Relaxed surfaces of AgCuZnSnTe4 (I-4)

Miller indices refer to the conventional cell with roughly a = 6.3 Å, c = 12.5 Å. A slab's termination, or an adsorbate's site, needn't be the most stable one. Unless it was free, the lattice is the bulk crystal's, which may come from another functional.

A (112) slab (2 Ag, 2 Cu, 2 Sn, 8 Te and 2 Zn atoms), relaxed in RPBE with the first 8 atoms held:
16
Lattice="7.8254 0 0 0 9.0436 0 0 0 19.1531" pbc="T T F"
Te 6.503 6.903 8.016
Te 6.411 2.141 8.146
Te 2.731 8.964 8.066
Te 2.592 4.602 8.263
Ag 2.6 0 10.89
Zn 6.512 2.261 10.89
Cu 2.6 4.522 10.89
Sn 6.512 6.783 10.89
Sn 1.256 2.275 6.869
Ag 5.248 4.517 7.589
Cu 5.213 9.039 7.708
Zn 1.292 6.816 7.839
Te 3.895 2.399 11.6
Te 0.097 4.474 11.81
Te 3.833 6.646 11.838
Te 7.753 0.055 11.961

A (112) slab (2 Ag, 2 Cu, 2 Sn, 8 Te and 2 Zn atoms), relaxed in RPBE with the first 8 atoms held:
16
Lattice="7.8254 0 0 0 9.0436 0 0 0 19.1531" pbc="T T F"
Sn 1.256 2.275 5.619
Ag 5.248 4.517 6.339
Cu 5.213 9.039 6.458
Zn 1.292 6.816 6.589
Te 6.503 6.903 6.766
Te 2.731 8.964 6.816
Te 6.411 2.141 6.896
Te 2.592 4.602 7.013
Zn 6.438 2.265 9.665
Cu 2.577 4.496 9.685
Sn 6.433 6.755 9.733
Ag 2.533 9.026 9.739
Te 3.846 2.376 10.408
Te 0.057 4.45 10.59
Te 3.754 6.623 10.645
Te 7.678 0.048 10.75

A (112) slab (2 Ag, 2 Cu, 2 Sn, 8 Te and 2 Zn atoms), relaxed in RPBE with the first 8 atoms held:
16
Lattice="7.8254 0 0 0 9.0436 0 0 0 19.1531" pbc="T T F"
Te 7.753 0.055 5.942
Te 0.097 4.474 6.094
Te 3.833 6.646 6.065
Te 3.895 2.399 6.304
Ag 2.6 0 7.013
Zn 6.512 2.261 7.013
Cu 2.6 4.522 7.013
Sn 6.512 6.783 7.013
Te 2.54 4.523 9.698
Te 6.602 2.181 9.798
Te 2.741 0.089 9.917
Te 6.572 6.913 9.964
Zn 1.402 6.875 10.074
Cu 5.276 0.059 10.177
Ag 5.24 4.506 10.25
Sn 1.292 2.326 11.263

A (112) slab with H added as an adsorbate (2 Ag, 2 Cu, 1 H, 2 Sn, 8 Te and 2 Zn atoms), relaxed in RPBE with the first 8 atoms held:
17
Lattice="7.8254 0 0 0 9.0436 0 0 0 19.1531" pbc="T T F"
Sn 1.256 2.275 5.619
Ag 5.248 4.517 6.339
Cu 5.213 9.039 6.458
Zn 1.292 6.816 6.589
Te 6.503 6.903 6.766
Te 2.731 8.964 6.816
Te 6.411 2.141 6.896
Te 2.592 4.602 7.013
Zn 6.603 2.26 9.632
Cu 2.543 4.625 9.687
Sn 6.426 6.757 9.743
Ag 2.509 8.918 9.744
Te 3.873 2.383 10.27
Te 0.079 4.47 10.63
Te 7.696 0.039 10.781
Te 3.804 6.625 10.771
H 4.022 2.443 11.942
